Relaxed structures: Pnnm PtGe2(010) on Pnna SnWO4(010)

5 cells of PtGe2(010) on 3 of SnWO4(010), with [100] along [100]; the film is strained by +1.7% and −3.4% in the plane and +1.1% along its normal. The learned potential PET-MAD placed the film on the substrate, for up to three pairs of terminations. DFT then relaxed up to 6 Å on each side of the interface, with the rest of the substrate held and the rest of the film rigid, and the same atoms of each slab alone.

The interface (40 Ge, 96 O, 20 Pt, 24 Sn and 24 W atoms), relaxed in r2SCAN+rVV10:
204
Lattice="0 5.5638 0 -14.9392 0 0 0 0 48" pbc="T T F"
Sn -11.176 3.904 6.508
Sn -6.196 3.904 6.508
Sn -1.216 3.904 6.508
O -10.563 2.086 7.357
O -5.584 2.086 7.357
O -0.604 2.086 7.357
O -14.474 4.723 7.405
O -9.495 4.723 7.405
O -4.515 4.723 7.405
O -12.192 3.66 8.446
O -7.212 3.66 8.446
O -2.232 3.66 8.446
O -12.62 0.748 8.49
O -7.641 0.748 8.49
O -2.661 0.748 8.49
W -11.24 1.724 9.022
W -6.26 1.724 9.022
W -1.28 1.724 9.022
W -13.705 4.558 9.064
W -8.725 4.558 9.064
W -3.746 4.558 9.064
O -10.125 0.427 9.6
O -5.145 0.427 9.6
O -0.165 0.427 9.6
O -14.679 3.183 9.631
O -9.7 3.183 9.631
O -4.72 3.183 9.631
O -11.961 2.248 10.692
O -6.981 2.248 10.692
O -2.001 2.248 10.692
O -12.951 5.019 10.755
O -7.972 5.019 10.755
O -2.992 5.019 10.755
Sn -13.553 1.391 11.923
Sn -8.573 1.391 11.923
Sn -3.593 1.391 11.923
Sn -11.346 4.173 11.923
Sn -6.366 4.173 11.923
Sn -1.387 4.173 11.923
O -11.957 0.553 13.14
O -6.977 0.553 13.14
O -1.998 0.553 13.14
O -12.942 3.335 13.14
O -7.962 3.335 13.14
O -2.982 3.335 13.14
O -9.958 2.081 14.282
O -4.978 2.081 14.282
O 0.001 2.081 14.282
O -9.961 4.863 14.282
O -4.981 4.863 14.282
O -0.001 4.863 14.282
W -11.204 0.894 14.84
W -6.225 0.894 14.84
W -1.245 0.894 14.84
W -13.694 3.675 14.84
W -8.714 3.675 14.84
W -3.735 3.675 14.84
O -12.451 2.081 15.397
O -7.471 2.081 15.397
O -2.491 2.081 15.397
O -12.448 4.863 15.397
O -7.468 4.863 15.397
O -2.488 4.863 15.397
O -10.452 0.553 16.54
O -5.472 0.553 16.54
O -0.492 0.553 16.54
O -14.447 3.335 16.54
O -9.467 3.335 16.54
O -4.487 3.335 16.54
Sn -13.836 1.391 17.757
Sn -8.856 1.391 17.757
Sn -3.877 1.391 17.757
Sn -11.063 4.173 17.757
Sn -6.083 4.173 17.757
Sn -1.103 4.173 17.757
O -10.452 2.229 18.973
O -5.472 2.229 18.973
O -0.492 2.229 18.973
O -14.447 5.011 18.973
O -9.467 5.011 18.973
O -4.487 5.011 18.973
O -12.451 0.701 20.116
O -7.471 0.701 20.116
O -2.491 0.701 20.116
O -12.448 3.483 20.116
O -7.468 3.483 20.116
O -2.488 3.483 20.116
W -11.204 1.888 20.673
W -6.225 1.888 20.673
W -1.245 1.888 20.673
W -13.694 4.67 20.673
W -8.714 4.67 20.673
W -3.735 4.67 20.673
O -9.958 0.701 21.231
O -4.978 0.701 21.231
O 0.001 0.701 21.231
O -9.961 3.483 21.231
O -4.981 3.483 21.231
O -0.001 3.483 21.231
O -11.957 2.229 22.374
O -6.977 2.229 22.374
O -1.998 2.229 22.374
O -12.942 5.011 22.374
O -7.962 5.011 22.374
O -2.982 5.011 22.374
Sn -13.553 1.391 23.59
Sn -8.573 1.391 23.59
Sn -3.593 1.391 23.59
Sn -11.346 4.173 23.59
Sn -6.366 4.173 23.59
Sn -1.387 4.173 23.59
O -12.025 0.483 24.728
O -6.977 0.559 24.798
O -1.971 0.589 24.819
O -7.913 3.288 24.824
O -12.941 3.363 24.908
O -2.991 3.39 24.892
O -10.097 2.177 25.779
O -9.938 4.93 25.824
O -0.083 2.178 26.136
O -5.126 2.251 26.054
O -0.034 4.853 26.054
O -4.951 4.985 26.05
W -11.11 0.823 26.368
W -6.239 0.826 26.528
W -13.719 3.587 26.549
W -3.787 3.638 26.536
W -8.723 3.671 26.497
W -1.261 0.739 26.57
O -12.494 1.99 27.049
O -7.675 1.989 27.138
O -7.509 4.875 27.094
O -2.627 2.012 27.155
O -2.538 4.897 27.168
O -12.585 4.963 27.164
O -10.419 0.666 28.049
O -9.586 3.328 28.074
O -0.398 0.644 28.236
O -5.501 0.746 28.231
O -4.446 3.352 28.426
O -14.057 3.172 28.542
Sn -13.366 1.031 28.706
Sn -3.626 1.373 28.905
Sn -8.777 1.579 28.973
Ge -1.909 3.697 30.249
Ge -4.876 3.862 30.246
Ge -14.112 3.776 30.334
Ge -7.569 3.773 30.37
Ge -10.766 4.072 30.774
Pt -12.65 0.063 31.047
Pt -3.35 0.038 31.151
Pt -8.96 0.112 31.198
Pt -0.586 0.086 31.274
Pt -6.189 0.152 31.314
Ge -10.833 1.769 31.846
Ge -13.943 1.95 31.989
Ge -4.763 2.038 31.957
Ge -7.681 2.02 32.125
Ge -1.925 2.014 32.061
Ge -12.366 4.809 33.412
Ge -9.288 4.802 33.496
Ge -3.327 4.808 33.489
Ge -6.353 4.811 33.592
Ge -0.403 4.804 33.571
Pt -10.846 2.962 34.187
Pt -1.877 2.925 34.346
Pt -13.816 2.955 34.261
Pt -4.827 2.991 34.267
Pt -7.858 2.927 34.367
Ge -12.323 1.099 35.067
Ge -9.368 1.107 35.101
Ge -6.321 1.142 35.136
Ge -3.381 1.101 35.118
Ge -0.362 1.124 35.13
Ge -13.82 3.92 36.591
Ge -10.832 3.92 36.591
Ge -7.845 3.92 36.591
Ge -4.857 3.92 36.591
Ge -1.869 3.92 36.591
Pt -12.328 0.184 37.429
Pt -9.34 0.184 37.429
Pt -6.352 0.184 37.429
Pt -3.364 0.184 37.429
Pt -0.377 0.184 37.429
Ge -13.82 2.049 38.218
Ge -10.832 2.049 38.218
Ge -7.844 2.049 38.218
Ge -4.857 2.049 38.218
Ge -1.869 2.049 38.218
Ge -12.327 4.796 39.756
Ge -9.339 4.796 39.756
Ge -6.352 4.796 39.756
Ge -3.364 4.796 39.756
Ge -0.376 4.796 39.756
Pt -13.825 2.92 40.493
Pt -10.837 2.92 40.493
Pt -7.849 2.92 40.493
Pt -4.862 2.92 40.493
Pt -1.874 2.92 40.493
Ge -12.331 1.102 41.405
Ge -9.343 1.102 41.405
Ge -6.355 1.102 41.405
Ge -3.367 1.102 41.405
Ge -0.38 1.102 41.405

The strained slab of Pnnm PtGe2(010) alone (40 Ge and 20 Pt atoms), relaxed in r2SCAN+rVV10:
60
Lattice="0 5.5638 0 -14.9392 0 0 0 0 25.6" pbc="T T F"
Ge -11.195 4.022 7.24
Ge -4.734 4.022 7.24
Ge -13.973 3.985 7.287
Ge -1.958 3.986 7.287
Ge -7.965 4.225 8.072
Pt -9.843 0.242 8.328
Pt -6.087 0.241 8.328
Pt -0.495 0.244 8.262
Pt -12.627 0.263 8.315
Pt -3.303 0.264 8.315
Ge -7.965 1.827 8.935
Ge -13.996 2.207 8.987
Ge -11.121 2.228 8.973
Ge -4.809 2.228 8.973
Ge -1.934 2.207 8.987
Ge -0.496 4.962 10.547
Ge -9.503 4.947 10.589
Ge -6.428 4.947 10.589
Ge -12.472 4.964 10.573
Ge -3.459 4.964 10.573
Pt -7.966 3.079 11.234
Pt -13.958 3.107 11.33
Pt -10.988 3.098 11.33
Pt -4.943 3.098 11.329
Pt -1.973 3.107 11.33
Ge -9.468 1.282 12.149
Ge -6.464 1.282 12.149
Ge -12.464 1.273 12.166
Ge -3.468 1.273 12.166
Ge -0.496 1.265 12.158
Ge -13.941 4.059 13.631
Ge -10.953 4.059 13.631
Ge -7.965 4.059 13.631
Ge -4.977 4.059 13.631
Ge -1.989 4.059 13.631
Pt -12.448 0.323 14.468
Pt -9.46 0.323 14.468
Pt -6.473 0.323 14.468
Pt -3.485 0.323 14.468
Pt -0.497 0.323 14.468
Ge -13.941 2.188 15.258
Ge -10.953 2.188 15.258
Ge -7.965 2.188 15.258
Ge -4.977 2.188 15.258
Ge -1.989 2.188 15.258
Ge -12.448 4.934 16.795
Ge -9.46 4.934 16.795
Ge -6.472 4.934 16.795
Ge -3.484 4.934 16.795
Ge -0.496 4.934 16.795
Pt -13.946 3.058 17.533
Pt -10.958 3.058 17.533
Pt -7.97 3.058 17.533
Pt -4.982 3.058 17.533
Pt -1.994 3.058 17.533
Ge -12.451 1.24 18.444
Ge -9.464 1.24 18.444
Ge -6.476 1.24 18.444
Ge -3.488 1.24 18.444
Ge -0.5 1.24 18.444
